Relaxed crystal structures

CaZnF4 (I41/a), relaxed in r2SCAN0:
{"group": "I4_1/a", "origin": 2, "cell": {"a": 5.236, "c": 10.932}, "sites": [["Ca", "4a", 0, 0.25, 0.125], ["Zn", "4b", 0, 0.25, 0.625], ["F", "16f", 0.1799, 0.0084, 0.2854]]}
